Relaxed surfaces of NH3Cs2 (Pnna)

Miller indices refer to the conventional cell with roughly a = 7.9 Å, b = 15.8 Å, c = 4.5 Å. A slab's termination, or an adsorbate's site, needn't be the most stable one. Unless it was free, the lattice is the bulk crystal's, which may come from another functional.

A (121) slab (24 Cs, 36 H and 12 N atoms), relaxed in r2SCAN with the first 26 atoms held:
72
Lattice="9.0537 0 0 4.5232 18.0526 0 0 0 27.0068" pbc="T T F"
Cs 3.153 1.581 11.721
Cs 5.908 6.261 11.756
H 5.433 3.282 12.414
Cs 10.012 5.942 12.417
H 12.221 12.816 12.659
Cs 5.838 14.737 12.896
H 8.059 16.859 12.985
H 12.586 16.859 12.985
H 4.443 11.989 13.077
H 6.708 3.47 13.322
N 5.745 3.132 13.375
Cs 10.435 9.774 13.449
N 3.48 12.158 13.375
N 1.054 3.008 13.632
N 7.842 12.034 13.632
Cs 9.941 14.419 13.558
H 9.145 2.67 13.685
H 6.88 12.204 13.93
H 3.264 7.334 14.021
H 7.79 7.334 14.021
Cs 5.485 9.455 14.11
H 8.155 11.376 14.348
Cs 5.841 0.198 14.59
H 1.367 2.858 14.593
Cs 3.647 4.559 15.286
Cs 5.414 17.932 15.251
Cs 5.558 3.352 8.557
H 5.625 13.813 8.978
Cs 3.041 7.585 9.163
H 8.781 4.343 9.515
H 7.932 5.674 9.542
H 10.009 13.672 9.453
H 5.723 0.622 9.69
Cs 8.157 16.38 9.794
H 1.214 0.162 9.859
H 2.65 4.414 9.974
N 7.947 4.738 9.963
N 5.743 13.765 9.996
Cs 3.424 11.65 10.108
H 6.764 13.779 10.073
Cs 12.417 16.095 10.061
N 3.513 4.853 10.312
H 10.169 9.359 10.357
N 10.153 13.924 10.439
H 5.197 9.075 10.557
Cs 7.581 10.969 10.655
H 9.688 13.147 10.915
Cs 8.181 1.878 11.187
H 3.527 4.562 11.293
H 3.272 1.578 15.714
Cs 7.672 4.262 15.82
H 10.689 11.046 16.092
Cs 3.742 13.224 16.352
H 6.125 15.117 16.45
N 10.223 10.269 16.568
H 10.207 14.833 16.65
N 3.286 1.287 16.694
Cs 7.959 8.098 16.946
H 4.558 10.414 16.933
Cs 7.898 12.543 16.898
N 7.906 1.402 17.043
H 4.149 1.726 17.033
N 5.58 10.427 17.01
H 5.586 5.978 17.148
Cs 3.166 7.813 17.212
H 10.13 5.518 17.316
H 7.921 0.466 17.465
H 7.072 1.797 17.492
H 10.367 10.52 17.553
Cs 8.282 16.607 17.844
H 5.698 10.38 18.029
Cs 1.241 2.788 18.45

A (121) slab (24 Cs, 36 H and 12 N atoms), relaxed in r2SCAN with the first 26 atoms held:
72
Lattice="9.0537 0 0 4.5232 18.0526 0 0 0 26.9365" pbc="T T F"
Cs 3.153 1.581 11.685
Cs 5.908 6.261 11.721
H 5.433 3.282 12.379
Cs 10.012 5.942 12.382
H 12.221 12.816 12.624
Cs 5.838 14.737 12.861
H 4.443 11.989 13.042
H 8.059 16.859 12.95
H 12.586 16.859 12.95
N 5.745 3.132 13.34
H 6.708 3.47 13.287
N 3.48 12.158 13.34
Cs 10.435 9.774 13.414
Cs 9.941 14.419 13.522
H 9.145 2.67 13.65
N 1.054 3.008 13.597
N 7.842 12.034 13.597
H 6.88 12.204 13.895
H 3.264 7.334 13.986
H 7.79 7.334 13.986
Cs 5.485 9.455 14.075
H 8.155 11.376 14.313
Cs 5.841 0.198 14.555
H 1.367 2.858 14.558
Cs 5.414 17.932 15.216
Cs 3.647 4.559 15.251
Cs 7.917 8.02 8.587
H 6.045 13.563 8.938
Cs 3.034 7.418 8.978
H 7.585 4.854 9.241
H 9.128 4.975 9.624
H 10.119 13.512 9.593
H 3.459 4.346 9.697
H 5.565 14.839 9.724
N 8.214 5.372 9.864
H 5.48 9.101 9.85
H 10.119 9.538 9.889
N 5.782 13.853 9.888
Cs 8.219 16.252 9.858
H 5.698 0.456 9.981
Cs 3.583 11.626 9.957
Cs 12.162 16.267 10.094
H 5.681 17.845 10.07
N 3.32 5.057 10.42
Cs 7.687 11.627 10.609
N 10.188 13.783 10.58
Cs 8.128 2.009 10.991
H 10.269 12.874 11.045
H 3.396 4.51 11.28
H 3.404 1.63 15.657
Cs 7.725 4.131 15.946
H 10.107 11.318 15.891
Cs 3.636 12.565 16.327
N 10.188 10.41 16.356
N 3.479 1.083 16.516
Cs 8.214 7.926 16.842
H 5.641 6.348 16.867
H 10.155 5.684 16.956
N 5.541 10.34 17.049
Cs 7.739 12.567 16.979
H 10.257 14.654 17.047
N 7.639 0.768 17.073
Cs 3.103 7.94 17.079
H 5.843 15.091 17.086
H 3.341 1.794 17.24
H 5.757 9.354 17.212
H 6.725 1.165 17.313
H 10.257 10.681 17.344
H 8.268 1.286 17.695
H 5.278 10.63 17.998
Cs 8.289 16.774 17.958
Cs 12.46 16.173 18.349

A (120) slab (16 Cs, 24 H and 8 N atoms), relaxed in r2SCAN with the first 24 atoms held:
48
Lattice="4.525 0 0 0 22.5926 0 0 0 26.5028" pbc="T T F"
H 1.131 5.801 11.012
H 0.317 0.644 11.115
Cs 2.97 3.354 11.284
Cs 0.708 8.883 11.398
H 1.946 11.534 11.506
N 0.966 0.952 11.84
N 1.296 12.248 11.84
H 1.946 12.962 12.175
Cs 0.708 15.613 12.282
Cs 2.97 21.143 12.397
H 0.317 1.26 12.566
H 1.131 18.695 12.668
H 3.394 8.523 13.834
H 4.208 3.366 13.937
Cs 1.555 6.076 14.106
Cs 3.817 11.605 14.221
H 2.579 14.256 14.328
N 3.559 3.674 14.663
N 3.229 14.97 14.663
H 2.579 15.684 14.997
Cs 3.817 18.335 15.104
Cs 1.555 1.272 15.219
H 4.208 3.982 15.388
H 3.394 21.417 15.491
H 3.691 20.711 8.307
H 3.797 3.016 8.465
Cs 1.607 0.861 8.594
H 3.806 9.547 8.617
H 2.226 9.602 8.738
Cs 3.389 6.191 8.882
N 3.056 9.389 9.302
N 3.454 20.833 9.298
Cs 3.763 12.762 9.629
Cs 1.442 18.457 9.632
H 4.35 21.137 9.691
H 3.134 15.806 10.005
H 1.391 11.412 16.498
H 0.175 6.081 16.812
Cs 3.083 8.761 16.871
Cs 0.762 14.457 16.874
N 1.071 6.385 17.205
N 1.469 17.829 17.201
Cs 1.136 21.027 17.621
H 2.299 17.616 17.765
Cs 2.918 3.765 17.909
H 0.719 17.671 17.886
H 0.728 1.61 18.037
H 0.834 6.507 18.196

A (101) slab (24 Cs, 36 H and 12 N atoms), relaxed in r2SCAN with the first 32 atoms held:
72
Lattice="9.0537 0 0 0 16.262 0 0 0 29.2878" pbc="T T F"
H 1.271 4.065 12.109
H 5.797 4.065 12.109
Cs 0.958 10.246 12.418
Cs 5.485 14.147 12.418
Cs 3.576 2.115 12.95
Cs 8.103 6.016 12.95
H 3.264 12.196 13.259
H 7.79 12.196 13.259
H 0.906 0.282 13.571
H 5.433 7.849 13.571
Cs 7.679 2.115 13.684
Cs 3.153 6.016 13.684
H 6.708 8.413 14.306
H 2.181 15.98 14.306
N 1.219 0 14.501
N 5.745 8.131 14.501
N 5.581 0 14.787
N 1.054 8.131 14.787
H 4.618 0.282 14.981
H 0.092 7.849 14.981
Cs 3.647 10.246 15.603
Cs 8.174 14.147 15.603
H 1.367 8.413 15.717
H 5.894 15.98 15.717
H 3.536 4.065 16.029
H 8.063 4.065 16.029
Cs 7.75 10.246 16.337
Cs 3.223 14.147 16.337
Cs 1.314 2.115 16.87
Cs 5.841 6.016 16.87
H 1.002 12.196 17.179
H 5.529 12.196 17.179
H 3.382 3.809 9.07
H 7.909 4.322 9.07
Cs 5.831 2.066 9.653
Cs 0.855 2.25 9.742
Cs 5.382 5.881 9.742
Cs 1.304 6.065 9.653
H 8.745 8.883 10.086
H 4.218 15.51 10.086
H 2.994 0.225 10.233
H 7.521 7.906 10.233
H 3.431 8.528 10.379
H 7.958 15.865 10.379
N 8.215 8.388 10.813
N 3.688 16.004 10.813
N 8.136 0.238 11.167
N 3.609 7.893 11.167
H 3.134 8.375 11.934
Cs 5.817 10.133 11.887
Cs 1.29 14.26 11.887
H 7.661 16.018 11.934
H 8.193 0.244 17.354
Cs 5.509 2.002 17.401
Cs 0.982 6.129 17.401
H 3.666 7.887 17.354
N 3.19 8.369 18.121
N 7.717 16.024 18.121
N 3.111 0.257 18.475
N 7.638 7.874 18.475
H 7.895 0.397 18.909
H 3.368 7.734 18.909
H 8.332 8.356 19.055
H 3.805 16.037 19.055
H 2.581 0.752 19.202
H 7.108 7.379 19.202
Cs 1.417 10.381 19.546
Cs 5.944 14.012 19.546
Cs 5.495 10.197 19.635
Cs 0.968 14.196 19.635
H 7.945 11.94 20.218
H 3.418 12.453 20.218

A (111) slab (24 Cs, 36 H and 12 N atoms), relaxed in r2SCAN with the first 34 atoms held:
72
Lattice="9.0537 0 0 2.2616 16.7276 0 0 0 30.0297" pbc="T T F"
Cs 7.747 12.897 12.355
H 5.525 10.804 12.716
H 10.052 10.804 12.716
H 8.969 6.88 12.848
N 8.007 6.561 12.971
N 3.316 6.494 13.248
H 2.353 6.174 13.372
H 1.271 2.25 13.503
H 5.797 2.25 13.503
Cs 3.576 0.158 13.864
H 3.167 14.957 14.037
H 3.628 6.55 14.219
Cs 5.908 8.359 14.538
H 4.443 14.237 14.621
Cs 9.941 16.713 14.578
Cs 8.103 3.949 14.778
N 3.48 14.465 14.876
N 7.842 14.398 15.154
Cs 10.012 8.187 15.252
H 6.88 14.627 15.409
Cs 3.153 3.777 15.491
Cs 10.435 12.151 15.452
H 5.433 5.586 15.81
H 8.155 13.906 15.992
Cs 5.485 11.979 16.166
H 3.264 9.886 16.526
H 7.79 9.886 16.526
H 6.708 5.962 16.658
N 5.745 5.642 16.781
N 1.054 5.575 17.059
H 9.145 5.256 17.182
H 3.536 1.332 17.314
H 8.063 1.332 17.314
Cs 3.576 15.967 17.674
H 9.631 7.48 8.889
H 2.068 7.977 8.905
N 1.27 7.87 9.538
H 3.414 2.721 10.355
H 6.27 14.715 10.418
Cs 5.835 1.004 10.469
H 7.91 3.355 10.51
H 10.141 15.098 10.683
Cs 1.415 4.941 10.834
Cs 0.815 1.098 10.859
H 5.456 15.981 10.874
Cs 8.097 9.09 10.994
N 5.967 15.189 11.277
Cs 3.129 9.017 11.512
N 10.256 15.437 11.647
Cs 5.372 4.638 11.697
Cs 3.422 13.217 11.844
H 9.302 15.346 12.003
H 7.932 5.891 12.2
H 1.129 6.245 17.83
H 2.021 13.517 18.026
Cs 7.901 15.647 18.186
Cs 3.689 7.499 18.333
N 10.12 13.427 18.383
Cs 5.932 3.119 18.517
N 5.355 13.675 18.752
Cs 0.964 3.046 19.036
Cs 7.646 7.195 19.196
Cs 8.246 11.038 19.171
H 5.866 12.883 19.155
H 10.235 13.765 19.346
H 10.205 8.781 19.52
Cs 3.226 11.132 19.561
H 5.053 14.149 19.612
H 5.647 9.415 19.674
N 7.791 4.266 20.492
H 6.993 4.159 21.125
H 8.484 4.656 21.14

A (101) slab (24 Cs, 36 H and 12 N atoms), relaxed in r2SCAN with the first 36 atoms held:
72
Lattice="9.0537 0 0 0 16.262 0 0 0 30.2847" pbc="T T F"
Cs 0.887 2.115 12.223
Cs 5.414 6.016 12.223
H 8.969 8.413 12.845
H 4.443 15.98 12.845
N 3.48 0 13.04
N 8.007 8.131 13.04
N 7.842 0 13.325
N 3.316 8.131 13.325
H 6.88 0.282 13.52
H 2.353 7.849 13.52
Cs 5.908 10.246 14.142
Cs 1.382 14.147 14.142
H 3.628 8.413 14.256
H 8.155 15.98 14.256
H 1.271 4.065 14.567
H 5.797 4.065 14.567
Cs 0.958 10.246 14.876
Cs 5.485 14.147 14.876
Cs 3.576 2.115 15.409
Cs 8.103 6.016 15.409
H 3.264 12.196 15.717
H 7.79 12.196 15.717
H 0.906 0.282 16.029
H 5.433 7.849 16.029
Cs 7.679 2.115 16.142
Cs 3.153 6.016 16.142
H 6.708 8.413 16.764
H 2.181 15.98 16.764
N 1.219 0 16.959
N 5.745 8.131 16.959
N 5.581 0 17.245
N 1.054 8.131 17.245
H 4.618 0.282 17.44
H 0.092 7.849 17.44
Cs 3.647 10.246 18.062
Cs 8.174 14.147 18.062
H 1.976 8.47 8.709
H 6.503 15.923 8.709
H 5.061 0.237 8.963
H 0.534 7.894 8.963
N 1.24 8.48 9.422
N 5.767 15.913 9.422
Cs 8.095 10.148 10.47
Cs 3.568 14.245 10.47
Cs 3.122 10.082 10.966
Cs 7.649 14.311 10.966
Cs 5.97 2.168 11.397
H 3.452 3.716 11.364
H 7.979 4.415 11.364
Cs 1.443 5.963 11.397
H 5.569 12.118 11.585
H 1.042 12.275 11.585
H 3.403 0.805 12.412
H 7.93 7.326 12.412
H 1.131 8.936 17.872
H 5.658 15.457 17.872
H 8.019 3.987 18.7
H 3.492 4.144 18.7
Cs 7.618 10.299 18.887
H 1.082 11.847 18.921
H 5.609 12.546 18.921
Cs 3.091 14.094 18.887
Cs 1.412 1.951 19.319
Cs 5.939 6.18 19.319
Cs 5.493 2.017 19.814
Cs 0.966 6.114 19.814
N 3.294 0.349 20.862
N 7.821 7.782 20.862
H 8.527 8.368 21.322
H 4 16.025 21.322
H 2.558 0.339 21.576
H 7.085 7.792 21.576

A (111) slab (24 Cs, 36 H and 12 N atoms), relaxed in r2SCAN with the first 30 atoms held:
72
Lattice="9.0537 0 0 2.2616 16.7276 0 0 0 27.5331" pbc="T T F"
Cs 0.887 0.904 11.424
Cs 1.311 4.868 11.625
N 5.742 15.384 11.723
N 10.104 15.317 12
Cs 3.22 9.105 12.098
Cs 5.414 4.696 12.338
Cs 3.643 13.069 12.299
H 9.142 15.545 12.256
H 7.694 6.505 12.657
H 10.417 14.825 12.839
Cs 7.747 12.897 13.012
H 5.525 10.804 13.373
H 10.052 10.804 13.373
H 8.969 6.88 13.504
N 8.007 6.561 13.628
N 3.316 6.494 13.905
H 2.353 6.174 14.029
H 1.271 2.25 14.16
H 5.797 2.25 14.16
Cs 3.576 0.158 14.521
H 3.167 14.957 14.694
H 3.628 6.55 14.876
Cs 5.908 8.359 15.195
Cs 9.941 16.713 15.234
H 4.443 14.237 15.277
Cs 8.103 3.949 15.435
N 3.48 14.465 15.533
N 7.842 14.398 15.81
Cs 10.012 8.187 15.909
Cs 10.435 12.151 16.109
H 0.776 0.014 7.77
N 2.551 16.146 8.448
H 10.719 16.655 8.539
Cs 5.35 10.2 8.613
Cs 4.891 14.493 8.729
Cs 7.758 5.831 8.78
Cs 9.942 13.784 9.29
H 10.124 8.286 9.353
H 3.279 11.984 9.483
H 1.943 6.992 9.569
H 7.225 12.19 9.686
H 4.9 7.211 9.946
N 1.093 7.438 9.93
N 5.767 7.687 10.219
H 7.857 3.488 10.587
H 3.522 2.757 10.877
Cs 6.026 1.159 10.973
H 5.786 7.525 11.229
H 6.537 14.942 11.25
H 5.753 16.322 11.312
Cs 8.158 9.278 11.47
Cs 3.165 3.776 16.063
H 7.831 13.46 16.221
H 5.537 5.53 16.304
H 7.047 14.841 16.283
Cs 5.297 11.895 16.56
H 7.8 10.297 16.656
H 3.466 9.566 16.946
N 5.556 5.367 17.314
N 1.176 5.616 17.603
H 6.422 5.843 17.587
H 4.098 0.864 17.847
H 9.379 6.063 17.964
H 8.043 1.071 18.05
H 1.199 4.768 18.18
Cs 3.642 15.999 18.243
Cs 3.565 7.223 18.753
Cs 8.693 15.289 18.804
Cs 5.973 2.854 18.92
H 2.865 13.127 18.994
N 1.979 13.636 19.085
H 10.547 13.04 19.763

A (010) slab (8 Cs, 12 H and 4 N atoms), relaxed in r2SCAN with the first 10 atoms held:
24
Lattice="4.525 0 0 0 7.8418 0 0 0 32.642" pbc="T T F"
H 3.394 3.111 14.371
H 1.131 7.032 14.371
Cs 3.817 0.694 16.321
Cs 0.708 4.615 16.321
H 1.946 2.697 18.155
H 2.579 6.618 18.155
N 1.296 1.96 18.436
N 3.229 5.881 18.436
H 1.946 1.224 18.718
H 2.579 5.145 18.718
Cs 3.508 3.265 8.798
H 1.509 1.064 9.816
H 2.773 6.23 10.01
H 4.353 6.298 10.134
N 1.385 1.979 10.263
N 3.553 5.761 10.487
H 0.637 1.775 10.929
Cs 1.292 4.482 12.296
Cs 3.194 0.38 12.557
Cs 0.572 7.272 20.29
Cs 3.934 3.403 20.867
H 1.666 5.172 22.15
H 4.15 0.83 22.828
Cs 1.925 7.338 23.993

A (121) slab (40 Cs, 60 H and 20 N atoms), relaxed in r2SCAN with the first 48 atoms held:
120
Lattice="9.0537 0 0 4.5232 18.0526 0 0 0 34.0679" pbc="T T F"
N 1.054 3.008 13.632
N 7.842 12.034 13.632
Cs 9.941 14.419 13.558
H 9.145 2.67 13.685
H 6.88 12.204 13.93
H 3.264 7.334 14.021
H 7.79 7.334 14.021
Cs 5.485 9.455 14.11
H 8.155 11.376 14.348
Cs 5.841 0.198 14.59
H 1.367 2.858 14.593
Cs 3.647 4.559 15.286
Cs 5.414 17.932 15.251
H 3.171 1.58 15.945
Cs 7.75 4.24 15.947
H 9.959 11.114 16.189
Cs 3.576 13.035 16.427
H 5.797 15.157 16.516
H 10.324 15.157 16.516
H 11.235 10.287 16.608
N 3.484 1.43 16.905
H 4.446 1.769 16.852
N 10.272 10.456 16.905
Cs 8.174 8.072 16.98
Cs 7.679 12.717 17.088
H 6.884 0.968 17.216
N 7.846 1.306 17.163
N 5.581 10.333 17.163
H 4.618 10.502 17.46
H 5.529 5.632 17.552
H 10.056 5.632 17.552
Cs 3.223 7.754 17.641
H 5.894 9.675 17.879
H 8.159 1.156 18.123
Cs 8.103 16.549 18.121
Cs 1.385 2.857 18.817
Cs 12.206 16.23 18.782
Cs 5.489 2.538 19.478
H 5.433 17.931 19.475
H 7.698 9.413 19.72
Cs 10.368 11.334 19.958
H 3.536 13.456 20.047
H 8.063 13.456 20.047
H 8.973 8.585 20.138
H 2.185 0.067 20.383
N 8.011 8.755 20.436
N 5.745 17.781 20.436
Cs 5.912 6.371 20.51
Cs 5.474 3.324 8.554
H 5.678 13.823 9.087
Cs 3.028 7.618 9.189
H 8.693 4.372 9.415
H 7.81 5.678 9.507
H 10.084 13.799 9.454
H 5.738 0.653 9.801
H 1.261 0.261 9.916
N 7.875 4.739 9.914
Cs 8.136 16.433 9.862
H 2.607 4.384 9.954
N 5.77 13.826 10.109
Cs 3.426 11.697 10.236
H 6.789 13.8 10.213
Cs 12.464 16.101 10.163
N 3.461 4.837 10.298
H 5.223 9.054 10.507
H 10.179 9.367 10.455
N 10.173 13.989 10.46
Cs 7.574 10.935 10.672
H 9.592 13.243 10.855
Cs 8.215 1.94 11.157
H 3.447 4.588 11.29
Cs 5.855 6.211 11.795
Cs 3.218 1.643 11.852
Cs 9.903 5.873 12.339
H 5.574 3.205 12.392
H 3.296 12.849 12.969
Cs 5.895 14.716 13.033
H 4.618 11.989 13.056
H 12.558 16.714 13.12
H 8.037 16.89 13.078
H 6.77 3.58 13.341
N 5.825 3.187 13.385
N 3.666 12.014 13.432
Cs 10.466 9.772 13.499
N 3.134 8.775 20.636
Cs 5.387 11.017 20.569
H 9.083 17.209 20.726
N 10.028 17.602 20.683
H 3.295 4.075 20.948
H 7.816 3.899 20.99
Cs 9.958 6.073 21.035
H 11.235 8.8 21.012
H 3.503 7.94 21.099
Cs 5.95 14.916 21.729
H 10.279 17.584 21.676
Cs 8.112 1.093 22.216
Cs 9.998 14.578 22.273
H 12.406 16.201 22.778
Cs 3.115 0.796 22.911
H 6.261 7.546 23.213
Cs 8.279 9.854 23.396
N 5.68 6.8 23.607
H 5.674 11.422 23.613
H 10.63 11.735 23.561
Cs 3.374 9.092 23.832
N 12.392 15.952 23.77
Cs 3.389 4.688 23.905
H 9.064 6.989 23.855
N 10.083 6.963 23.959
H 4.192 16.405 24.114
H 1.015 2.476 24.151
Cs 7.717 4.356 24.206
N 7.978 16.05 24.154
H 5.591 2.084 24.267
H 5.769 6.99 24.614
H 8.043 15.111 24.561
H 7.16 16.417 24.653
Cs 3.771 13.171 24.879
H 10.175 6.966 24.981
Cs 10.379 17.465 25.514
